Relaxed structures: Pm-3m YB6(110) on Pm-3m PbTiO3(100)

2 cells of YB6(110) on 3 of PbTiO3(100), with [001] along [010]; the film is strained by +2.0% and −3.8% in the plane and −0.9% along its normal. The learned potential PET-MAD placed the film on the substrate, for up to three pairs of terminations. DFT then relaxed up to 6 Å on each side of the interface, with the rest of the substrate held and the rest of the film rigid, and the same atoms of each slab alone.

The interface (48 B, 45 O, 15 Pb, 15 Ti and 8 Y atoms), relaxed in r2SCAN+rVV10:
131
Lattice="3.9296 0 0 0 11.7887 0 0 0 43.2" pbc="T T F"
Pb 0.438 0.048 6.649
O 1.829 1.958 6.635
Pb 0.438 3.977 6.649
O 1.829 5.888 6.635
Pb 0.438 7.907 6.649
O 1.829 9.817 6.635
Ti 2.093 1.986 8.509
O 1.842 3.921 8.518
Ti 2.093 5.916 8.509
O 1.842 7.851 8.518
Ti 2.093 9.846 8.509
O 1.842 11.78 8.518
O 3.89 1.934 8.556
O 3.89 5.864 8.556
O 3.89 9.793 8.556
O 1.879 1.951 10.531
O 1.879 5.88 10.531
O 1.879 9.81 10.531
Pb 0.21 0.032 10.563
Pb 0.21 3.962 10.563
Pb 0.21 7.891 10.563
O 1.965 0 12.492
O 0 1.965 12.492
Ti 1.965 1.965 12.492
O 1.965 3.93 12.492
O 0 5.894 12.492
Ti 1.965 5.894 12.492
O 1.965 7.859 12.492
O 0 9.824 12.492
Ti 1.965 9.824 12.492
Pb 0 0 14.457
O 1.965 1.965 14.457
Pb 0 3.93 14.457
O 1.965 5.894 14.457
Pb 0 7.859 14.457
O 1.965 9.824 14.457
O 1.965 0 16.421
O 0 1.965 16.421
Ti 1.965 1.965 16.421
O 1.965 3.93 16.421
O 0 5.894 16.421
Ti 1.965 5.894 16.421
O 1.965 7.859 16.421
O 0 9.824 16.421
Ti 1.965 9.824 16.421
Pb 0 0 18.386
O 1.965 1.965 18.386
Pb 0 3.93 18.386
O 1.965 5.894 18.386
Pb 0 7.859 18.386
O 1.965 9.824 18.386
O 1.986 0.005 20.339
Ti 1.921 1.906 20.316
O 0.021 2.016 20.344
O 0.021 5.844 20.346
Ti 1.923 5.955 20.318
O 1.986 7.854 20.341
O 2.008 3.93 20.417
O 0.014 9.825 20.375
Ti 1.941 9.824 20.359
Pb 3.834 3.933 22.059
O 1.997 1.965 22.348
O 1.997 5.894 22.35
O 1.993 9.825 22.319
Pb 3.879 8.121 22.467
Pb 3.881 11.522 22.464
Ti 1.902 1.997 24.169
Ti 1.902 5.864 24.175
O 0.017 9.825 24.17
O 0.042 1.807 24.326
O 2.262 3.93 24.337
O 0.04 6.06 24.324
O 2.019 0.163 24.78
O 2.018 7.701 24.779
Ti 1.966 9.824 24.858
B 2.688 3.934 25.778
Y 3.905 0.611 26.286
B 0.322 3.932 26.345
Y 3.904 7.249 26.29
B 0.723 9.826 26.636
B 3.156 9.827 26.672
B 1.62 3.013 26.894
B 1.623 4.86 26.887
B 1.935 8.954 27.208
B 1.934 10.701 27.206
B 1.898 5.94 28.149
B 1.912 0.174 28.234
B 1.896 1.928 28.15
B 1.914 7.693 28.236
B 0.734 1.039 29.096
B 3.094 1.065 29.074
Y 3.893 3.93 29.131
B 0.737 6.826 29.096
B 3.097 6.801 29.075
Y 3.902 9.827 29.212
B 1.913 1.924 29.936
B 1.916 5.939 29.935
B 1.926 0.161 29.969
B 1.929 7.703 29.971
B 1.926 3.061 31.095
B 1.926 4.801 31.094
B 1.933 8.926 31.089
B 1.932 10.726 31.088
B 0.749 3.932 31.965
B 3.108 3.933 31.963
B 0.749 9.827 31.965
B 3.108 9.827 31.963
Y 3.897 1.003 32.118
Y 3.897 6.898 32.118
B 1.929 3.051 32.835
B 1.929 4.811 32.832
B 1.929 8.946 32.835
B 1.929 10.706 32.832
B 1.93 0.115 33.944
B 1.929 1.853 33.945
B 1.93 6.009 33.944
B 1.929 7.747 33.945
B 0.753 0.983 34.824
B 3.106 0.983 34.823
B 0.753 6.878 34.824
B 3.106 6.878 34.823
Y 3.891 3.943 34.958
Y 3.891 9.838 34.958
B 1.928 0.128 35.746
B 1.93 1.842 35.743
B 1.928 6.022 35.746
B 1.93 7.737 35.743
B 1.931 3.196 36.583
B 1.926 4.67 36.588
B 1.931 9.091 36.583
B 1.926 10.564 36.588

The strained slab of Pm-3m YB6(110) alone (48 B and 8 Y atoms), relaxed in r2SCAN+rVV10:
56
Lattice="3.9296 0 0 0 11.7887 0 0 0 24" pbc="T T F"
B 3.03 9.828 6.736
B 0.744 9.857 6.737
B 0.669 3.938 6.946
B 3.108 3.941 6.947
Y 3.859 1.253 7.173
Y 3.849 6.614 7.169
B 1.89 3.024 7.535
B 1.887 4.856 7.535
B 1.887 8.895 7.528
B 1.887 10.784 7.533
B 1.893 0.113 8.766
B 1.892 1.939 8.808
B 1.885 5.945 8.807
B 1.883 7.773 8.758
Y 3.851 9.819 9.437
Y 3.854 3.932 9.581
B 0.709 6.875 9.65
B 3.061 6.875 9.648
B 0.716 1.012 9.653
B 3.069 1.012 9.653
B 1.892 0.12 10.525
B 1.886 7.767 10.521
B 1.892 1.856 10.562
B 1.886 6.03 10.56
B 1.891 3.064 11.648
B 1.89 4.822 11.647
B 1.89 8.965 11.631
B 1.891 10.709 11.632
B 0.711 3.943 12.514
B 3.07 3.943 12.513
B 0.711 9.837 12.514
B 3.07 9.837 12.513
Y 3.859 1.014 12.667
Y 3.859 6.908 12.667
B 1.891 3.062 13.384
B 1.891 4.822 13.382
B 1.891 8.956 13.384
B 1.891 10.716 13.382
B 1.892 0.125 14.494
B 1.891 1.863 14.495
B 1.892 6.02 14.494
B 1.891 7.758 14.495
B 0.715 0.994 15.373
B 3.068 0.994 15.372
B 0.715 6.888 15.373
B 3.068 6.888 15.372
Y 3.854 3.954 15.508
Y 3.854 9.848 15.508
B 1.89 0.138 16.296
B 1.893 1.853 16.293
B 1.89 6.033 16.296
B 1.893 7.747 16.293
B 1.893 3.207 17.133
B 1.888 4.681 17.137
B 1.893 9.101 17.133
B 1.888 10.575 17.137

The interface (48 B, 45 O, 15 Pb, 15 Ti and 8 Y atoms), relaxed in r2SCAN+rVV10:
131
Lattice="3.9296 0 0 0 11.7887 0 0 0 43.2" pbc="T T F"
Pb 0.438 0.048 6.841
O 1.829 1.958 6.827
Pb 0.438 3.977 6.841
O 1.829 5.888 6.827
Pb 0.438 7.907 6.841
O 1.829 9.817 6.827
O 3.89 1.934 8.748
Ti 2.093 1.986 8.701
O 1.842 3.921 8.71
Ti 2.093 5.916 8.701
O 3.89 5.864 8.748
O 1.842 7.851 8.71
Ti 2.093 9.846 8.701
O 3.89 9.793 8.748
O 1.842 11.78 8.71
O 1.879 1.951 10.723
O 1.879 5.88 10.723
O 1.879 9.81 10.723
Pb 0.21 0.032 10.756
Pb 0.21 3.962 10.756
Pb 0.21 7.891 10.756
O 1.965 0 12.684
O 0 1.965 12.684
Ti 1.965 1.965 12.684
O 1.965 3.93 12.684
O 0 5.894 12.684
Ti 1.965 5.894 12.684
O 1.965 7.859 12.684
O 0 9.824 12.684
Ti 1.965 9.824 12.684
Pb 0 0 14.649
O 1.965 1.965 14.649
Pb 0 3.93 14.649
O 1.965 5.894 14.649
Pb 0 7.859 14.649
O 1.965 9.824 14.649
O 1.965 0 16.613
O 0 1.965 16.613
Ti 1.965 1.965 16.613
O 1.965 3.93 16.613
O 0 5.894 16.613
Ti 1.965 5.894 16.613
O 1.965 7.859 16.613
O 0 9.824 16.613
Ti 1.965 9.824 16.613
Pb 0 0 18.578
O 1.965 1.965 18.578
Pb 0 3.93 18.578
O 1.965 5.894 18.578
Pb 0 7.859 18.578
O 1.965 9.824 18.578
Ti 1.92 1.961 20.535
Ti 1.929 5.896 20.492
Ti 1.919 9.832 20.536
O 1.992 0 20.599
O 0.012 1.97 20.567
O 2.032 3.937 20.554
O 0.055 5.895 20.555
O 2.032 7.851 20.555
O 0.012 9.819 20.567
Pb 3.818 3.868 22.398
Pb 3.818 7.921 22.397
Pb 3.77 0.001 22.484
O 1.971 2.046 22.548
O 2.132 5.895 22.528
O 1.972 9.744 22.547
O 1.924 0.001 24.433
O 0.256 5.896 24.416
Ti 1.997 5.896 24.358
O 3.885 9.917 24.449
Ti 1.88 1.859 24.506
O 3.885 1.876 24.45
Ti 1.879 9.931 24.504
O 2.339 3.96 24.602
O 2.34 7.832 24.601
B 3.675 2.199 25.911
B 2.945 3.752 25.877
B 2.945 8.041 25.877
B 3.674 9.594 25.909
B 3.458 0.895 26.994
B 2.929 5.006 27.018
B 2.929 6.789 27.019
B 3.458 10.897 26.994
B 2.23 0.002 27.834
B 0.227 5.897 27.827
B 0.661 0.001 27.937
B 1.792 5.897 27.938
Y 1.353 2.71 28.029
Y 1.349 9.078 28.028
B 3.372 0.883 28.765
B 3.04 5.02 28.76
B 3.04 6.772 28.761
B 3.371 10.908 28.764
B 3.273 2.072 29.897
B 3.226 3.831 29.888
B 3.225 7.962 29.889
B 3.272 9.721 29.895
B 2.077 2.933 30.781
B 0.51 2.967 30.767
B 0.509 8.827 30.767
B 2.076 8.861 30.781
Y 1.325 11.785 30.793
Y 1.249 5.898 30.886
B 3.261 2.074 31.647
B 3.261 3.828 31.644
B 3.261 7.968 31.647
B 3.261 9.723 31.644
B 3.258 0.889 32.756
B 3.259 5.011 32.755
B 3.258 6.784 32.756
B 3.259 10.905 32.755
B 0.505 0.001 33.602
B 2.08 0.002 33.604
B 0.505 5.896 33.602
B 2.08 5.897 33.604
Y 1.313 2.936 33.787
Y 1.313 8.83 33.787
B 3.258 0.906 34.504
B 3.256 4.986 34.502
B 3.258 6.8 34.504
B 3.256 10.88 34.502
B 3.258 2.018 35.726
B 3.257 3.87 35.721
B 3.258 7.912 35.726
B 3.257 9.764 35.721
Y 1.287 0.013 36.075
Y 1.287 5.908 36.075
B 0.521 2.948 36.416
B 2.063 2.938 36.422
B 0.521 8.843 36.416
B 2.063 8.832 36.422

The strained slab of Pm-3m YB6(110) alone (48 B and 8 Y atoms), relaxed in r2SCAN+rVV10:
56
Lattice="3.9296 0 0 0 11.7887 0 0 0 24" pbc="T T F"
B 3.253 2.21 6.84
B 3.253 3.696 6.838
B 3.253 8.104 6.84
B 3.253 9.59 6.838
B 3.253 0.877 7.712
B 3.253 5.029 7.711
B 3.253 6.771 7.712
B 3.253 10.924 7.711
Y 1.287 2.954 8.449
Y 1.287 8.849 8.448
B 0.504 0.005 8.611
B 2.074 0.005 8.611
B 0.504 5.899 8.611
B 2.073 5.899 8.611
B 3.254 0.879 9.489
B 3.254 5.023 9.487
B 3.254 6.774 9.488
B 3.254 10.918 9.488
B 3.255 2.076 10.613
B 3.255 3.826 10.612
B 3.255 7.971 10.613
B 3.255 9.721 10.612
Y 1.288 0.006 11.398
Y 1.288 5.902 11.398
B 0.505 2.952 11.486
B 2.075 2.952 11.486
B 0.505 8.846 11.486
B 2.075 8.846 11.486
B 3.255 2.076 12.358
B 3.255 3.83 12.355
B 3.255 7.97 12.358
B 3.255 9.725 12.355
B 3.253 0.891 13.466
B 3.253 5.013 13.465
B 3.253 6.786 13.466
B 3.253 10.907 13.465
B 0.499 0.004 14.313
B 2.075 0.005 14.315
B 0.499 5.898 14.313
B 2.075 5.899 14.315
Y 1.308 2.938 14.498
Y 1.308 8.832 14.498
B 3.253 0.908 15.215
B 3.251 4.988 15.213
B 3.253 6.802 15.215
B 3.251 10.882 15.213
B 3.252 2.02 16.436
B 3.251 3.872 16.432
B 3.252 7.915 16.436
B 3.251 9.766 16.432
Y 1.282 0.015 16.786
Y 1.282 5.91 16.786
B 2.058 2.94 17.133
B 0.516 2.95 17.127
B 0.516 8.845 17.127
B 2.058 8.834 17.133

The interface (48 B, 45 O, 15 Pb, 15 Ti and 8 Y atoms), relaxed in r2SCAN+rVV10:
131
Lattice="3.9296 0 0 0 11.7887 0 0 0 43.2" pbc="T T F"
O 2.028 0.051 6.687
O 0.057 2.022 6.683
O 2.028 3.98 6.687
O 0.057 5.951 6.683
O 2.028 7.91 6.687
O 0.057 9.881 6.683
Ti 1.885 1.895 6.827
Ti 1.885 5.824 6.827
Ti 1.885 9.754 6.827
Pb 3.807 3.828 8.518
Pb 3.807 7.758 8.518
Pb 3.807 11.688 8.518
O 2.018 2.011 8.651
O 2.018 5.941 8.651
O 2.018 9.871 8.651
O 0.043 2.012 10.649
O 0.043 5.941 10.649
O 0.043 9.871 10.649
O 2.021 0.035 10.651
Ti 1.895 1.903 10.672
O 2.021 3.965 10.651
Ti 1.895 5.833 10.672
O 2.021 7.894 10.651
Ti 1.895 9.762 10.672
Pb 0 0 12.592
O 1.965 1.965 12.592
Pb 0 3.93 12.592
O 1.965 5.894 12.592
Pb 0 7.859 12.592
O 1.965 9.824 12.592
O 1.965 0 14.557
O 0 1.965 14.557
Ti 1.965 1.965 14.557
O 1.965 3.93 14.557
O 0 5.894 14.557
Ti 1.965 5.894 14.557
O 1.965 7.859 14.557
O 0 9.824 14.557
Ti 1.965 9.824 14.557
Pb 0 0 16.521
O 1.965 1.965 16.521
Pb 0 3.93 16.521
O 1.965 5.894 16.521
Pb 0 7.859 16.521
O 1.965 9.824 16.521
O 1.965 0 18.486
O 0 1.965 18.486
Ti 1.965 1.965 18.486
O 1.965 3.93 18.486
O 0 5.894 18.486
Ti 1.965 5.894 18.486
O 1.965 7.859 18.486
O 0 9.824 18.486
Ti 1.965 9.824 18.486
Pb 0.156 0.001 20.442
O 1.887 5.892 20.41
O 1.915 1.928 20.479
Pb 0.131 4.028 20.465
Pb 0.139 7.78 20.471
O 1.913 9.848 20.485
O 3.887 5.884 22.291
Ti 2.046 1.993 22.381
O 1.884 3.886 22.398
O 1.883 7.891 22.412
Ti 2.049 9.801 22.396
O 1.833 11.786 22.442
O 3.876 1.897 22.514
Ti 2.051 5.907 22.468
O 3.874 9.883 22.521
Pb 0.168 0.009 24.247
O 1.822 5.857 24.272
O 1.877 1.806 24.483
Pb 0.256 4.039 24.505
O 1.873 10.009 24.487
Pb 0.297 7.757 24.591
B 2.032 2.132 25.854
B 2.041 9.708 25.864
B 2.115 3.637 26.402
B 2.129 8.191 26.395
B 2.051 0.924 27.075
B 2.053 10.928 27.066
B 2.127 4.991 27.261
B 2.131 6.837 27.257
B 3.238 0.028 27.949
B 0.882 0.026 27.967
Y 0.12 2.986 28.078
B 0.947 5.918 28.111
B 3.304 5.915 28.123
Y 0.123 8.858 28.082
B 2.069 0.905 28.862
B 2.07 10.934 28.859
B 2.12 5.042 28.993
B 2.121 6.788 28.992
B 2.096 2.078 30.039
B 2.097 9.756 30.036
B 2.103 3.829 30.07
B 2.104 8.003 30.069
B 0.92 2.957 30.936
B 3.283 2.952 30.934
Y 0.15 5.934 30.884
B 0.921 8.876 30.935
B 3.283 8.881 30.934
Y 0.129 0.043 30.969
B 2.102 2.095 31.802
B 2.102 3.849 31.799
B 2.102 7.989 31.802
B 2.102 9.743 31.799
B 2.1 0.91 32.91
B 2.1 5.031 32.909
B 2.1 6.804 32.91
B 2.1 10.925 32.909
B 0.922 0.023 33.758
B 3.276 0.022 33.757
B 0.922 5.918 33.758
B 3.276 5.917 33.757
Y 0.155 2.956 33.942
Y 0.155 8.851 33.942
B 2.1 0.927 34.659
B 2.098 5.007 34.657
B 2.1 6.821 34.659
B 2.098 10.901 34.657
B 2.1 2.039 35.88
B 2.098 3.89 35.876
B 2.1 7.933 35.88
B 2.098 9.785 35.876
Y 0.129 0.034 36.23
Y 0.129 5.928 36.23
B 0.905 2.958 36.577
B 3.292 2.969 36.571
B 0.905 8.853 36.577
B 3.292 8.863 36.571
